Relaxed crystal structures

Rh2(SO4)3 (R-3), relaxed in r2SCAN+rVV10:
{"group": "R-3", "cell": {"a": 8.074, "c": 22.096}, "sites": [["Rh", "6c", 0, 0, 0.1427], ["Rh", "6c", 0, 0, 0.346], ["S", "18f", 0.002, 0.2938, 0.7494], ["O", "18f", 0.0009, 0.7856, 0.1906], ["O", "18f", 0.0571, 0.2184, 0.0864], ["O", "18f", 0.1008, 0.2366, 0.3998], ["O", "18f", 0.0947, 0.5287, 0.3701]]}

CuSO4 (Pnma), relaxed in r2SCAN+rVV10:
{"group": "Pnma", "cell": {"a": 8.38, "b": 6.603, "c": 4.823}, "sites": [["Cu", "4a", 0, 0, 0], ["S", "4c", 0.1836, 0.25, 0.4522], ["O", "4c", 0.1338, 0.25, 0.7411], ["O", "4c", 0.3658, 0.25, 0.4312], ["O", "8d", 0.1314, 0.0632, 0.3126]]}

Nb2O3(SO4)2 (R32), relaxed in r2SCAN+rVV10:
{"group": "R32", "cell": {"a": 5.143, "c": 25.381}, "sites": [["Nb", "6c", 0, 0, 0.3753], ["S", "6c", 0, 0, 0.1127], ["O", "6c", 0, 0, 0.1685], ["O", "9d", 0.4057, 0, 0], ["O", "18f", 0.2152, 0.3024, 0.0901]]}

V2O3(SO4)2 (R32), relaxed in r2SCAN+rVV10:
{"group": "R32", "cell": {"a": 4.804, "c": 25.91}, "sites": [["V", "6c", 0, 0, 0.3709], ["S", "6c", 0, 0, 0.1047], ["O", "6c", 0, 0, 0.1592], ["O", "9d", 0.3934, 0, 0], ["O", "18f", 0.2614, 0.3115, 0.0826]]}

V2O3(SO4)2 (C2), no spin, relaxed in r2SCAN+rVV10:
{"group": "C2", "cell": {"a": 8.369, "b": 4.92, "c": 9.008, "beta": 107.57}, "sites": [["V", "4c", 0.3852, 0.043, 0.1179], ["S", "4c", 0.1068, 0.0096, 0.3178], ["O", "4c", 0.163, 0.0007, 0.4823], ["O", "4c", 0.3032, 0.297, 0.006], ["O", "2a", 0, 0.4005, 0], ["O", "4c", 0.2428, 0.0888, 0.2499], ["O", "4c", 0.0605, 0.7156, 0.2555], ["O", "4c", 0.9583, 0.1783, 0.2488]]}

Sb2O3(SO4)2 (R32), relaxed in r2SCAN+rVV10:
{"group": "R32", "cell": {"a": 4.833, "c": 27.112}, "sites": [["Sb", "6c", 0, 0, 0.3719], ["S", "6c", 0, 0, 0.1065], ["O", "6c", 0, 0, 0.1585], ["O", "9d", 0.34, 0, 0], ["O", "18f", 0.2694, 0.3106, 0.0862]]}

MoSb2O6(SO4)2 (R-3), relaxed in r2SCAN+rVV10:
{"group": "R-3", "cell": {"a": 4.879, "c": 33.499}, "sites": [["Mo", "3a", 0, 0, 0], ["Sb", "6c", 0, 0, 0.3973], ["S", "6c", 0, 0, 0.2148], ["O", "6c", 0, 0, 0.1728], ["O", "18f", 0.3021, 0.3222, 0.0333], ["O", "18f", 0.6231, 0.5988, 0.1021]]}

Nb2MoO6(SO4)2 (R-3), relaxed in r2SCAN+rVV10:
{"group": "R-3", "cell": {"a": 5.135, "c": 32.016}, "sites": [["Mo", "3a", 0, 0, 0], ["Nb", "6c", 0, 0, 0.4007], ["S", "6c", 0, 0, 0.2099], ["O", "6c", 0, 0, 0.1657], ["O", "18f", 0.2559, 0.329, 0.0345], ["O", "18f", 0.5826, 0.5513, 0.1055]]}

Nb2MoO6(SO4)2 (P-1), relaxed in r2SCAN+rVV10:
{"group": "P-1", "cell": {"a": 5.212, "b": 8.908, "c": 11.036, "alpha": 96.8, "beta": 103.69, "gamma": 90.19}, "sites": [["Nb", "2i", 0.1004, 0.0393, 0.2941], ["Nb", "2i", 0.3102, 0.45, 0.7056], ["Mo", "2i", 0.3031, 0.7414, 0.501], ["S", "2i", 0.0887, 0.3503, 0.1305], ["S", "2i", 0.4616, 0.15, 0.8745], ["O", "2i", 0.0233, 0.3331, 0.9975], ["O", "2i", 0.037, 0.207, 0.1813], ["O", "2i", 0.0816, 0.3102, 0.6105], ["O", "2i", 0.1072, 0.8939, 0.6069], ["O", "2i", 0.0855, 0.5343, 0.8178], ["O", "2i", 0.1725, 0.0981, 0.8219], ["O", "2i", 0.2053, 0.6075, 0.6017], ["O", "2i", 0.2759, 0.8949, 0.3971], ["O", "2i", 0.3646, 0.4006, 0.1897], ["O", "2i", 0.3787, 0.9612, 0.182], ["O", "2i", 0.423, 0.6036, 0.3993], ["O", "2i", 0.3979, 0.1904, 0.3952], ["O", "2i", 0.484, 0.2977, 0.8232], ["O", "2i", 0.4764, 0.8315, 0.9924]]}

Nb3VO6(SO4)4 (P1), relaxed in r2SCAN+rVV10:
{"group": "P1", "cell": {"a": 8.802, "b": 5.072, "c": 9.002, "alpha": 90.19, "beta": 109.03, "gamma": 90.17}, "sites": [["V", "1a", 0.3819, 0.0218, 0.1115], ["Nb", "1a", 0.875, 0.5002, 0.1354], ["Nb", "1a", 0.633, 0.0044, 0.8721], ["Nb", "1a", 0.1187, 0.5236, 0.8799], ["S", "1a", 0.1226, 0.005, 0.3323], ["S", "1a", 0.5941, 0.4983, 0.3263], ["S", "1a", 0.8907, 0.0065, 0.6611], ["S", "1a", 0.3856, 0.4987, 0.6677], ["O", "1a", 0.1729, 0.0046, 0.4985], ["O", "1a", 0.652, 0.4996, 0.493], ["O", "1a", 0.8345, 0.0021, 0.4952], ["O", "1a", 0.3291, 0.508, 0.5019], ["O", "1a", 0.2993, 0.285, 0.0064], ["O", "1a", 0.2086, 0.8019, 0.0035], ["O", "1a", 0.7989, 0.803, 0.0006], ["O", "1a", 0.6982, 0.3044, -0.0022], ["O", "1a", 0.4976, 0.9162, 0.0068], ["O", "1a", -0.0039, 0.4028, -0.0012], ["O", "1a", 0.2462, 0.0739, 0.2627], ["O", "1a", 0.7322, 0.5649, 0.2641], ["O", "1a", 0.759, 0.0808, 0.7275], ["O", "1a", 0.2592, 0.5684, 0.7391], ["O", "1a", 0.0501, 0.7411, 0.266], ["O", "1a", 0.5428, 0.2216, 0.2639], ["O", "1a", 0.9444, 0.736, 0.7288], ["O", "1a", 0.4478, 0.2336, 0.7306], ["O", "1a", 0.9833, 0.197, 0.2672], ["O", "1a", 0.4622, 0.6805, 0.2532], ["O", "1a", 0.0268, 0.1889, 0.7317], ["O", "1a", 0.5213, 0.6906, 0.7393]]}

Sb2(SeO6)(SO4)2 (R-3), relaxed in r2SCAN+rVV10:
{"group": "R-3", "cell": {"a": 4.79, "c": 32.916}, "sites": [["Se", "3a", 0, 0, 0], ["Sb", "6c", 0, 0, 0.3935], ["S", "6c", 0, 0, 0.2163], ["O", "6c", 0, 0, 0.1735], ["O", "18f", 0.3054, 0.3017, 0.0314], ["O", "18f", 0.6212, 0.6019, 0.1003]]}

Nb3VO6(SO4)4 (P-1), relaxed in r2SCAN+rVV10:
{"group": "P-1", "cell": {"a": 10.239, "b": 9.216, "c": 9.667, "alpha": 90.34, "beta": 103.83, "gamma": 88.13}, "sites": [["V", "2i", 0.1665, 0.14, 0.3612], ["Nb", "2i", 0.1646, 0.366, 0.8513], ["Nb", "2i", 0.321, 0.6275, 0.1222], ["Nb", "2i", 0.325, 0.8794, 0.624], ["S", "2i", 0.0257, 0.7184, 0.9206], ["S", "2i", 0.0315, 0.7884, 0.4313], ["S", "2i", 0.3936, 0.5716, 0.7843], ["S", "2i", 0.3893, 0.9351, 0.2852], ["O", "2i", 0.0095, 0.576, 0.855], ["O", "2i", 0.0047, 0.9274, 0.3616], ["O", "2i", 0.0262, 0.1618, 0.1804], ["O", "2i", 0.0142, 0.3352, 0.6665], ["O", "2i", 0.0334, 0.2294, 0.4472], ["O", "2i", 0.0445, 0.2663, 0.9613], ["O", "2i", 0.1696, 0.7466, 0.9837], ["O", "2i", 0.1781, 0.7611, 0.4918], ["O", "2i", 0.2533, 0.519, 0.744], ["O", "2i", 0.2496, 0.9991, 0.2498], ["O", "2i", 0.2495, 0.6159, 0.2618], ["O", "2i", 0.2545, 0.8973, 0.764], ["O", "2i", 0.2524, 0.0524, 0.518], ["O", "2i", 0.2604, 0.4553, 0.023], ["O", "2i", 0.2692, 0.225, 0.8354], ["O", "2i", 0.2543, 0.2728, 0.3535], ["O", "2i", 0.4102, 0.6708, 0.6699], ["O", "2i", 0.4004, 0.836, 0.1676], ["O", "2i", 0.423, 0.6423, 0.9222], ["O", "2i", 0.422, 0.8618, 0.4225], ["O", "2i", 0.4838, 0.0536, 0.2832], ["O", "2i", 0.4861, 0.445, 0.7814]]}

Nb3VO6(SO4)4 (P2), relaxed in r2SCAN+rVV10:
{"group": "P2", "cell": {"a": 8.756, "b": 10.128, "c": 9.018, "beta": 108.85}, "sites": [["V", "2e", 0.3673, 0.0041, 0.1046], ["Nb", "2e", 0.3786, 0.499, 0.1278], ["Nb", "2e", 0.8805, 0.2543, 0.1295], ["Nb", "2e", 0.875, 0.75, 0.1277], ["S", "2e", 0.1218, 0.0022, 0.3278], ["S", "2e", 0.1152, 0.5027, 0.3412], ["S", "2e", 0.6045, 0.2397, 0.3284], ["S", "2e", 0.6027, 0.7584, 0.3279], ["O", "2e", 0.1734, -0.0025, 0.4934], ["O", "2e", 0.1699, 0.501, 0.5067], ["O", "2e", 0.6646, 0.245, 0.494], ["O", "2e", 0.6593, 0.754, 0.4937], ["O", "2e", 0.3019, 0.1456, 0.0057], ["O", "2e", 0.2978, 0.648, -0.0036], ["O", "2e", 0.8046, 0.4006, -0.0006], ["O", "2e", 0.7891, 0.9041, -0.0034], ["O", "1c", 0.5, 0.959, 0], ["O", "1c", 0.5, 0.4448, 0], ["O", "1a", 0, 0.1974, 0], ["O", "1a", 0, 0.7017, 0], ["O", "2e", 0.2479, 0.0414, 0.2599], ["O", "2e", 0.2435, 0.5387, 0.2728], ["O", "2e", 0.7339, 0.2811, 0.2584], ["O", "2e", 0.738, 0.7925, 0.2639], ["O", "2e", 0.0524, 0.3695, 0.2736], ["O", "2e", 0.0536, 0.8712, 0.2559], ["O", "2e", 0.5471, 0.1088, 0.2621], ["O", "2e", 0.5475, 0.6212, 0.2612], ["O", "2e", 0.9822, 0.0978, 0.2664], ["O", "2e", 0.9788, 0.5978, 0.2741], ["O", "2e", 0.4701, 0.3385, 0.2631], ["O", "2e", 0.4681, 0.8491, 0.2567]]}
